Relaxed crystal structures

Ta3Mo3N4 (P4mm), relaxed in r2SCAN+rVV10:
{"group": "P4mm", "cell": {"a": 3.024, "c": 12.578}, "sites": [["Ta", "1a", 0, 0, 0], ["Ta", "1a", 0, 0, 0.2929], ["Ta", "1b", 0.5, 0.5, 0.5012], ["Mo", "1a", 0, 0, 0.652], ["Mo", "1b", 0.5, 0.5, 0.1471], ["Mo", "1b", 0.5, 0.5, 0.7941], ["N", "1a", 0, 0, 0.473], ["N", "1a", 0, 0, 0.8215], ["N", "1b", 0.5, 0.5, 0.3243], ["N", "1b", 0.5, 0.5, 0.9699]]}

Sr2Au3As (Fmmm), relaxed in r2SCAN+rVV10:
{"group": "Fmmm", "cell": {"a": 7.993, "b": 9.21, "c": 16.066}, "sites": [["Sr", "8f", 0.25, 0.25, 0.25], ["Sr", "8g", 0.2389, 0, 0], ["Au", "8i", 0, 0, 0.1706], ["Au", "16m", 0, 0.2421, 0.4148], ["As", "8i", 0, 0, 0.3345]]}

Sr2Au3As (Imm2), relaxed in r2SCAN+rVV10:
{"group": "Imm2", "cell": {"a": 4.562, "b": 8.005, "c": 8.082}, "sites": [["Sr", "4d", 0, 0.2558, 0], ["Au", "2a", 0, 0, 0.3196], ["Au", "2a", 0, 0, 0.6616], ["Au", "2b", 0, 0.5, 0.3489], ["As", "2b", 0, 0.5, 0.6696]]}

La5In2 (Ibam), relaxed in r2SCAN+rVV10:
{"group": "Ibam", "cell": {"a": 8.642, "b": 15.334, "c": 6.971}, "sites": [["La", "4a", 0, 0, 0.25], ["La", "8g", 0, 0.2395, 0.25], ["La", "8j", 0.1616, 0.4158, 0], ["In", "8j", 0.2322, 0.6261, 0]]}

CaPdIn (Pnma), relaxed in r2SCAN+rVV10:
{"group": "Pnma", "cell": {"a": 7.266, "b": 4.371, "c": 8.417}, "sites": [["Ca", "4c", 0.0326, 0.25, 0.1783], ["Pd", "4c", 0.2687, 0.25, 0.8732], ["In", "4c", 0.1469, 0.25, 0.562]]}

CaPdIn (P-62m), relaxed in r2SCAN+rVV10:
{"group": "P-62m", "cell": {"a": 7.496, "c": 4.1}, "sites": [["Ca", "3g", 0.5912, 0, 0.5], ["In", "3f", 0.2538, 0, 0], ["Pd", "2c", "1/3", "2/3", 0], ["Pd", "1b", 0, 0, 0.5]]}

RuRh2 (I4/mmm), relaxed in r2SCAN+rVV10:
{"group": "I4/mmm", "cell": {"a": 2.672, "c": 11.366}, "sites": [["Ru", "2a", 0, 0, 0], ["Rh", "4e", 0, 0, 0.337]]}

ZrAl (Cmcm), relaxed in r2SCAN+rVV10:
{"group": "Cmcm", "cell": {"a": 3.358, "b": 10.886, "c": 4.27}, "sites": [["Zr", "4c", 0, 0.1593, 0.25], ["Al", "4c", 0, 0.429, 0.25]]}

Sr2Au3As (Fmmm), relaxed in PBEsol:
{"group": "Fmmm", "cell": {"a": 7.988, "b": 9.169, "c": 15.962}, "sites": [["Sr", "8f", 0.25, 0.25, 0.25], ["Sr", "8g", 0.2385, 0, 0], ["Au", "8i", 0, 0, 0.171], ["Au", "16m", 0, 0.2416, 0.4146], ["As", "8i", 0, 0, 0.3344]]}
